Relaxed structures: Fm-3m PtIn2(111) on Fm-3m NiSi2(111)

3 cells of PtIn2(111) on 4 of NiSi2(111), with [11-2] along [10-1]; the film is strained by −2.8% and −2.8% in the plane and +3.9% along its normal. The learned potential PET-MAD placed the film on the substrate, for up to three pairs of terminations. DFT then relaxed up to 6 Å on each side of the interface, with the rest of the substrate held and the rest of the film rigid, and the same atoms of each slab alone.

The interface (24 In, 16 Ni, 12 Pt and 32 Si atoms), relaxed in r2SCAN+rVV10:
84
Lattice="7.6007 0 0 -3.8004 6.5824 0 0 0 40.32" pbc="T T F"
Si -0.003 2.198 7.148
Si 3.797 2.198 7.148
Si -1.903 5.489 7.148
Si 1.897 5.489 7.148
Ni 3.797 0.004 7.908
Ni 7.597 0.004 7.908
Ni 1.897 3.296 7.908
Ni 5.697 3.296 7.908
Si 1.897 1.102 8.629
Si 5.697 1.102 8.629
Si -0.003 4.393 8.629
Si 3.797 4.393 8.629
Si 3.798 0.001 10.196
Si 7.598 0.001 10.196
Si 1.898 3.292 10.196
Si 5.698 3.292 10.196
Ni 1.897 1.099 10.993
Ni 5.698 1.099 10.993
Ni -0.003 4.39 10.993
Ni 3.798 4.39 10.993
Si -0.002 2.196 11.742
Si 3.798 2.196 11.742
Si -1.902 5.487 11.742
Si 1.898 5.487 11.742
Si 1.901 1.097 13.29
Si 5.702 1.09 13.312
Si 0.008 4.393 13.311
Si 3.794 4.393 13.31
Ni 0.016 2.187 14.064
Ni 3.783 2.186 14.062
Ni -1.903 5.505 14.062
Ni 1.899 5.487 14.093
Si 5.698 3.293 14.742
Si -0.002 0.004 14.904
Si 3.797 0.001 14.903
Si 1.9 3.293 14.904
Si 0.048 2.158 16.421
Si 3.754 2.173 16.416
Si -1.89 5.539 16.418
Si 1.902 5.485 16.485
Ni -1.895 3.292 16.931
Ni 0.002 0.029 17.207
Ni 1.932 3.273 17.207
Ni -0.027 6.567 17.203
Si 5.593 1.22 17.867
Si -0.047 4.24 17.864
Si 3.959 4.416 17.863
Si 1.904 1.094 18.193
Pt 5.694 3.274 19.606
In 7.022 0.783 19.935
In 2.884 3.393 19.94
In -0.406 5.661 19.954
Pt 1.901 1.091 20.723
Pt 1.902 5.476 21.231
In 4.531 1.337 21.712
In 0.375 3.232 21.718
In -3.001 5.272 21.724
In 1.908 1.096 23.495
In -1.891 3.294 23.671
In 1.911 5.487 23.818
Pt 4.413 1.13 24.577
Pt 0.632 3.247 24.587
Pt -3.114 5.499 24.586
In -0.625 1.095 25.618
In 3.175 3.289 25.618
In -0.625 5.483 25.618
In 4.441 1.095 27.418
In 0.641 3.29 27.418
In -3.16 5.484 27.418
Pt -0.624 1.096 28.433
Pt 3.176 3.29 28.433
Pt -0.624 5.484 28.433
In 1.912 1.097 29.443
In -1.889 3.291 29.443
In 1.912 5.486 29.443
In -0.623 1.096 31.218
In 3.178 3.29 31.218
In -0.623 5.484 31.218
Pt 1.913 1.096 32.262
Pt -1.887 3.29 32.262
Pt 1.913 5.484 32.262
In 4.448 1.095 33.195
In 0.647 3.29 33.195
In -3.153 5.484 33.195

The strained slab of Fm-3m PtIn2(111) alone (24 In and 12 Pt atoms), relaxed in r2SCAN+rVV10:
36
Lattice="7.6007 0 0 -3.8004 6.5824 0 0 0 26.88" pbc="T T F"
In -0.629 1.094 6.747
In 3.172 3.288 6.747
In -0.629 5.482 6.747
Pt 1.901 1.087 7.764
Pt 5.702 3.281 7.764
Pt 1.901 5.476 7.764
In 4.435 1.087 8.761
In 0.634 3.281 8.761
In 4.435 5.476 8.761
In 1.908 1.099 10.543
In -1.893 3.294 10.543
In 1.908 5.488 10.543
Pt 4.441 1.1 11.556
Pt 0.641 3.294 11.556
Pt -3.159 5.488 11.556
In -0.627 1.098 12.54
In 3.173 3.292 12.54
In -0.627 5.486 12.54
In 4.439 1.098 14.339
In 0.639 3.292 14.339
In -3.161 5.486 14.339
Pt -0.626 1.098 15.355
Pt 3.174 3.292 15.355
Pt -0.626 5.487 15.355
In 1.91 1.1 16.364
In -1.891 3.294 16.364
In 1.91 5.488 16.364
In -0.625 1.098 18.139
In 3.176 3.292 18.139
In -0.625 5.487 18.139
Pt 1.911 1.098 19.183
Pt -1.889 3.292 19.183
Pt 1.911 5.486 19.183
In 4.446 1.098 20.116
In 0.645 3.292 20.116
In -3.155 5.486 20.116
